Relaxed crystal structures

Ti2NbAl2 (R-3m), relaxed in r2SCAN:
{"group": "R-3m", "cell": {"a": 2.929, "c": 34.542}, "sites": [["Ti", "6c", 0, 0, 0.1342], ["Nb", "3a", 0, 0, 0], ["Al", "6c", 0, 0, 0.2664]]}

Ti2NbAl2 (C2/m), relaxed in r2SCAN:
{"group": "C2/m", "cell": {"a": 7.943, "b": 22.857, "c": 5.45, "beta": 90.04}, "sites": [["Al", "2a", 0, 0, 0], ["Al", "2c", 0, 0, 0.5], ["Ti", "4g", 0, 0.1996, 0], ["Nb", "4h", 0, 0.199, 0.5], ["Nb", "4g", 0, 0.4003, 0], ["Nb", "4h", 0, 0.4013, 0.5], ["Al", "4i", 0.3568, 0, 0.2442], ["Ti", "4i", 0.6903, 0, 0.2567], ["Al", "8j", 0.3286, 0.1971, 0.2398], ["Ti", "8j", 0.6619, 0.2031, 0.2648], ["Al", "8j", 0.3275, 0.3944, 0.241], ["Ti", "8j", 0.6606, 0.4056, 0.2606]]}

Ti2NbAl2 (Cmmm), relaxed in r2SCAN:
{"group": "Cmmm", "cell": {"a": 21.032, "b": 3.908, "c": 4.028}, "sites": [["Ti", "2a", 0, 0, 0], ["Al", "4g", 0.1988, 0, 0], ["Al", "4g", 0.4003, 0, 0], ["Ti", "2c", 0.5, 0, 0.5], ["Ti", "4h", 0.103, 0, 0.5], ["Nb", "4h", 0.2994, 0, 0.5]]}

Ti2NbAl2 (Immm), relaxed in r2SCAN:
{"group": "Immm", "cell": {"a": 2.949, "b": 3.908, "c": 14.385}, "sites": [["Nb", "2a", 0, 0, 0], ["Ti", "4i", 0, 0, 0.1955], ["Al", "4i", 0, 0, 0.3975]]}

Ti2NbAl2 (Imm2), relaxed in r2SCAN:
{"group": "Imm2", "cell": {"a": 2.94, "b": 3.887, "c": 14.533}, "sites": [["Ti", "2a", 0, 0, 0], ["Nb", "2a", 0, 0, 0.1975], ["Al", "2a", 0, 0, 0.3994], ["Al", "2a", 0, 0, 0.6006], ["Ti", "2a", 0, 0, 0.8049]]}

Ti2NbAl2 (C2/m), relaxed in r2SCAN:
{"group": "C2/m", "cell": {"a": 13.42, "b": 4.578, "c": 5.484, "beta": 101.89}, "sites": [["Ti", "4i", 0.2027, 0, 0.3523], ["Ti", "4i", 0.3996, 0, 0.203], ["Nb", "2a", 0, 0, 0], ["Nb", "2c", 0, 0, 0.5], ["Al", "4i", 0.2109, 0, 0.8567], ["Al", "4i", 0.4016, 0, 0.7013]]}

Ti2NbAl2 (Pnma), relaxed in r2SCAN:
{"group": "Pnma", "cell": {"a": 5.481, "b": 4.576, "c": 13.138}, "sites": [["Ti", "4c", 0.1256, 0.25, 0.0468], ["Al", "4c", 0.6247, 0.25, 0.0394], ["Ti", "4c", 0.6229, 0.75, 0.1497], ["Al", "4c", 0.1223, 0.75, 0.1515], ["Nb", "4c", 0.8729, 0.25, 0.2504]]}

Ti2NbAl2 (P21/m), relaxed in r2SCAN:
{"group": "P2_1/m", "cell": {"a": 54.2, "b": 4.452, "c": 5.492, "beta": 90.58}, "sites": [["Ti", "2e", 0.0129, 0.25, 0.2513], ["Al", "2e", 0.0126, 0.25, 0.7512], ["Nb", "2e", 0.0373, 0.75, 0.0037], ["Nb", "2e", 0.0373, 0.75, 0.5038], ["Ti", "2e", 0.0617, 0.25, 0.7563], ["Al", "2e", 0.062, 0.25, 0.2563], ["Ti", "2e", 0.0874, 0.75, 0.2586], ["Al", "2e", 0.0871, 0.75, 0.7586], ["Nb", "2e", 0.1119, 0.25, 0.0111], ["Nb", "2e", 0.1119, 0.25, 0.5111], ["Ti", "2e", 0.1362, 0.75, 0.7638], ["Al", "2e", 0.1366, 0.75, 0.2638], ["Ti", "2e", 0.162, 0.25, 0.2654], ["Al", "2e", 0.1617, 0.25, 0.7655], ["Nb", "2e", 0.1865, 0.75, 0.0183], ["Nb", "2e", 0.1866, 0.75, 0.5183], ["Ti", "2e", 0.2107, 0.25, 0.7716], ["Al", "2e", 0.2111, 0.25, 0.2713], ["Ti", "2e", 0.2364, 0.75, 0.2713], ["Al", "2e", 0.2361, 0.75, 0.7718], ["Nb", "2e", 0.2612, 0.25, 0.025], ["Nb", "2e", 0.2615, 0.25, 0.5257], ["Ti", "2e", 0.285, 0.75, 0.7819], ["Al", "2e", 0.2851, 0.75, 0.2776], ["Ti", "2e", 0.3115, 0.25, 0.2689], ["Al", "2e", 0.3103, 0.25, 0.777], ["Ti", "2e", 0.3357, 0.75, 0.0268], ["Al", "2e", 0.3323, 0.75, 0.5315], ["Ti", "2e", 0.36, 0.25, 0.7581], ["Al", "2e", 0.3615, 0.25, 0.2614], ["Ti", "2e", 0.3839, 0.75, 0.5301], ["Al", "2e", 0.3864, 0.75, 0.0326], ["Ti", "2e", 0.4122, 0.25, 0.3166], ["Al", "2e", 0.4104, 0.25, 0.8138], ["Ti", "2e", 0.4372, 0.75, 0.0933], ["Al", "2e", 0.435, 0.75, 0.591], ["Ti", "2e", 0.4611, 0.25, 0.8345], ["Al", "2e", 0.463, 0.25, 0.3366], ["Ti", "2e", 0.4859, 0.75, 0.6083], ["Al", "2e", 0.4879, 0.75, 0.1104]]}

Ti2NbAl2 (P21/m), relaxed in r2SCAN:
{"group": "P2_1/m", "cell": {"a": 13.366, "b": 4.588, "c": 5.493, "beta": 101.89}, "sites": [["Ti", "2e", 0.0503, 0.25, 0.2771], ["Al", "2e", 0.0498, 0.25, 0.7752], ["Nb", "2e", 0.1541, 0.75, 0.0769], ["Nb", "2e", 0.1552, 0.75, 0.5775], ["Ti", "2e", 0.2513, 0.25, 0.8712], ["Al", "2e", 0.2502, 0.25, 0.3735], ["Ti", "2e", 0.3583, 0.75, 0.4343], ["Al", "2e", 0.3636, 0.75, 0.9377], ["Ti", "2e", 0.4467, 0.25, 0.7192], ["Al", "2e", 0.4371, 0.25, 0.2191]]}

Ti2NbAl2 (P21/m), relaxed in r2SCAN:
{"group": "P2_1/m", "cell": {"a": 52.285, "b": 4.584, "c": 5.501, "beta": 89.87}, "sites": [["Ti", "2e", 0.0128, 0.25, 0.2497], ["Al", "2e", 0.0127, 0.25, 0.7497], ["Nb", "2e", 0.0381, 0.75, -0.0009], ["Nb", "2e", 0.0381, 0.75, 0.4991], ["Ti", "2e", 0.0635, 0.25, 0.7485], ["Al", "2e", 0.0636, 0.25, 0.2485], ["Ti", "2e", 0.089, 0.75, 0.2481], ["Al", "2e", 0.089, 0.75, 0.7481], ["Nb", "2e", 0.1145, 0.25, -0.0024], ["Nb", "2e", 0.1144, 0.25, 0.4976], ["Ti", "2e", 0.1398, 0.75, 0.7468], ["Al", "2e", 0.1399, 0.75, 0.2468], ["Ti", "2e", 0.1653, 0.25, 0.2473], ["Al", "2e", 0.1653, 0.25, 0.7471], ["Nb", "2e", 0.1909, 0.75, -0.0038], ["Nb", "2e", 0.1908, 0.75, 0.4963], ["Ti", "2e", 0.2161, 0.25, 0.7446], ["Al", "2e", 0.2161, 0.25, 0.2452], ["Ti", "2e", 0.2414, 0.75, 0.2468], ["Al", "2e", 0.2414, 0.75, 0.7455], ["Nb", "2e", 0.2676, 0.25, -0.0059], ["Nb", "2e", 0.2677, 0.25, 0.4945], ["Ti", "2e", 0.2917, 0.75, 0.7389], ["Al", "2e", 0.2914, 0.75, 0.2419], ["Ti", "2e", 0.3186, 0.25, 0.2499], ["Al", "2e", 0.3202, 0.25, 0.7494], ["Ti", "2e", 0.3404, 0.75, 0.4874], ["Al", "2e", 0.338, 0.75, -0.0081], ["Ti", "2e", 0.3681, 0.25, 0.0033], ["Al", "2e", 0.3702, 0.25, 0.498], ["Ti", "2e", 0.3883, 0.75, 0.2325], ["Al", "2e", 0.3866, 0.75, 0.7378], ["Ti", "2e", 0.4172, 0.25, 0.7587], ["Al", "2e", 0.4189, 0.25, 0.253], ["Ti", "2e", 0.4369, 0.75, 0.9849], ["Al", "2e", 0.4351, 0.75, 0.4905], ["Ti", "2e", 0.4657, 0.25, 0.5097], ["Al", "2e", 0.4678, 0.25, 0.0049], ["Ti", "2e", 0.4856, 0.75, 0.7365], ["Al", "2e", 0.4836, 0.75, 0.2444]]}

Ti2NbAl2 (Pmn21), relaxed in r2SCAN:
{"group": "Pmn2_1", "cell": {"a": 4.569, "b": 13.2, "c": 5.463}, "sites": [["Ti", "2a", 0, 0.0503, 0.25], ["Al", "2a", 0, 0.0504, 0.7492], ["Nb", "2a", 0, 0.8477, -0.0018], ["Nb", "2a", 0, 0.8464, 0.4975], ["Ti", "2a", 0, 0.2509, 0.7431], ["Al", "2a", 0, 0.2491, 0.2466], ["Ti", "2a", 0, 0.6448, 0.7515], ["Al", "2a", 0, 0.6369, 0.2512], ["Ti", "2a", 0, 0.4488, 0.5009], ["Al", "2a", 0, 0.4375, 0.0004]]}

Ti2NbAl2 (Pmn21), relaxed in PBEsol:
{"group": "Pmn2_1", "cell": {"a": 4.538, "b": 13.127, "c": 5.419}, "sites": [["Ti", "2a", 0, 0.0503, 0.25], ["Al", "2a", 0, 0.0506, 0.7494], ["Nb", "2a", 0, 0.8484, -0.0017], ["Nb", "2a", 0, 0.8463, 0.4976], ["Ti", "2a", 0, 0.2511, 0.7432], ["Al", "2a", 0, 0.2488, 0.2478], ["Ti", "2a", 0, 0.6447, 0.7505], ["Al", "2a", 0, 0.6378, 0.2492], ["Ti", "2a", 0, 0.4494, 0.5031], ["Al", "2a", 0, 0.4379, 0.0021]]}
